Relaxed structures from a DFT study of these cases:
- the reaction Hf(NMe2)3* + Cl* + HNMe2(g) → Hf(NMe2)4* + HCl(g) at a top Hf atom (originally bonded to 4 O and 3 Cl) on chlorinated monoclinic HfO2(-111), with 9.2 Cl per nm²
- the reaction Hf(NMe2)4* → Hf vacancy + Hf(NMe2)4(g) at a top Hf atom (originally bonded to 4 O and 3 Cl) on chlorinated monoclinic HfO2(-111), with 9.2 Cl per nm²
- the reaction Hf* + 4 Cl* → Hf vacancy + HfCl4(g) at a top Hf atom (originally bonded to 4 O and 3 Cl) on chlorinated monoclinic HfO2(-111), with 9.2 Cl per nm²
- the reaction Hf* + 4 Cl* + 4 HNMe2(g) → Hf vacancy + Hf(NMe2)4(g) + 4 HCl(g) at a top Hf atom (originally bonded to 4 O and 3 Cl) on chlorinated monoclinic HfO2(-111), with 9.2 Cl per nm²
- a top Hf atom (originally bonded to 4 O and 3 Cl) carrying 3 NMe2 (the surface has 3 Cl fewer) on chlorinated monoclinic HfO2(-111), with 9.2 Cl per nm²
- a top Hf atom (originally bonded to 4 O and 3 Cl) carrying 4 NMe2 (the surface has 4 Cl fewer) on chlorinated monoclinic HfO2(-111), with 9.2 Cl per nm²

They can include metastable forms and reference structures, such as a clean host or a free molecule. Learned potentials proposed many of the starting structures, and made any amorphous part.

A slab (C8Cl20H24Hf36N4O60), relaxed in r2SCAN+rVV10 with the first 42 atoms held:
152
Lattice="11.8704 0 0 -4.9449 11.0328 0 0 0 30" pbc="T T F"
Cl 4.511 2.11 6
Cl -1.092 5.788 6.001
Cl 5.171 9.465 6
Cl -0.351 2.509 6.469
Cl 5.913 6.187 6.468
Cl 0.31 9.863 6.469
Cl 7.944 3.608 6.684
Cl 2.34 7.286 6.684
Cl -3.265 10.963 6.684
Cl 7.888 0.628 6.99
Cl 2.283 4.305 6.99
Cl -3.322 7.982 6.99
O 10.39 0.469 8.192
Hf 9.594 2.335 8.177
O 4.785 4.146 8.191
Hf 3.989 6.012 8.177
O -0.821 7.824 8.192
Hf -1.616 9.69 8.177
Hf 3.752 2.41 8.281
Hf -1.853 6.087 8.281
Hf 4.413 9.765 8.281
O 4.139 0.48 8.472
O -1.466 4.158 8.473
O 4.799 7.835 8.473
Hf 6.124 0.074 8.667
Hf 0.519 3.752 8.666
Hf 6.784 7.429 8.666
O 1.78 2.051 8.759
O 8.045 5.729 8.76
O 2.44 9.406 8.759
Hf 0.452 0.42 8.874
Hf 6.717 4.098 8.874
Hf 1.112 7.775 8.874
O 5.896 2.092 9.122
O 0.29 5.77 9.121
O 6.556 9.447 9.121
O -0.585 2.196 9.509
O 5.681 5.873 9.509
O 0.076 9.551 9.509
O 8.383 2.891 9.671
O 2.777 6.569 9.671
O -2.828 10.246 9.671
O 3.766 2.924 10.361
O -1.878 6.601 10.419
O 4.449 10.277 10.387
O 6.623 0.193 10.73
O 0.996 3.857 10.73
O 7.286 7.543 10.764
O 0.236 0.273 10.995
O 6.496 3.987 10.963
O 0.881 7.65 11.001
Hf 5.463 2.008 11.233
Hf -0.203 5.712 11.288
Hf 6.117 9.372 11.276
O 4.853 7.76 11.428
O 4.208 0.409 11.481
O -1.42 4.08 11.499
Hf -0.271 2.292 11.613
Hf 5.967 5.981 11.565
Hf 8.511 3.467 11.695
Hf 2.909 7.195 11.723
Hf 0.402 9.656 11.655
Hf -2.672 10.816 11.694
O 9.671 1.69 11.844
O 4.058 5.372 11.849
O -1.542 9.041 11.828
Hf 8.387 0.094 11.943
Hf 2.782 3.771 11.915
Hf -2.771 7.432 12.048
O 1.779 1.823 12.284
O 2.462 9.21 12.268
O 7.95 5.505 12.383
O 7.219 1.973 12.456
O 1.574 5.575 12.466
O -3.95 9.26 12.577
O 4.514 2.871 12.806
O -1.126 6.523 12.932
O 5.168 10.178 12.883
O -0.161 2.757 13.625
O 0.507 10.081 13.646
O 8.865 3.549 13.827
O 3.035 7.24 13.764
O -2.301 10.982 13.799
O 8.025 0.084 14.018
O 2.519 3.737 14.031
Cl 5.795 6.717 14.033
O -3.219 7.322 14.257
Hf 1.529 1.684 14.406
Hf 7.868 5.335 14.479
Hf 1.897 5.713 14.532
Hf 2.246 9.037 14.478
O 0.256 0.11 14.559
Hf 7.628 1.997 14.699
O 6.463 3.885 14.661
Hf -3.417 9.387 14.69
Hf 4.537 3.167 14.756
Hf 5.113 10.658 14.832
O 5.682 1.452 14.939
O 0.074 5.073 15.011
O 0.907 7.479 14.993
O -1.454 8.931 14.964
Hf -1.289 3.492 15.113
Hf -1.086 6.918 15.129
O 9.703 1.569 15.243
Hf -0.632 10.896 15.154
O 3.302 1.726 15.42
O 3.866 9.282 15.522
O 9.52 5.206 15.566
Cl 3.705 5.125 16.251
Cl 6.571 8.978 16.254
Cl 0.47 2.549 16.649
Cl 1.11 10.026 16.693
H 7.191 5.427 16.763
Cl -2.558 10.546 16.904
Cl 7.771 2.618 17.058
H 5.929 6.592 17.235
Cl -1.125 7.121 17.518
C 6.849 6.131 17.593
H 2.167 7.27 17.646
H 7.636 6.893 17.667
H 3.419 2.213 17.894
H 5.155 2.623 18.024
H 4.19 8.622 18.08
C 4.238 2.434 18.593
H 1.815 5.89 18.705
C 2.251 6.892 18.679
N 6.649 5.432 18.815
H 8.543 4.482 18.855
N 3.621 6.875 19.13
C 4.22 8.198 19.094
H 4.408 1.519 19.181
H 1.621 7.55 19.294
N 3.923 3.567 19.427
H 5.273 8.161 19.403
H 1.832 3.218 19.522
C 7.902 5.111 19.483
H 8.469 6.019 19.727
Hf 4.812 5.357 19.755
H 3.704 8.9 19.765
C 2.699 3.365 20.182
H 7.708 4.57 20.412
H 2.766 2.49 20.845
H 2.485 4.235 20.816
N 5.131 5.528 21.757
H 5.586 3.483 21.942
H 4.681 7.571 21.941
C 5.507 4.383 22.56
C 4.975 6.721 22.561
H 6.478 4.535 23.056
H 5.91 6.986 23.078
H 4.767 4.179 23.349
H 4.203 6.591 23.334
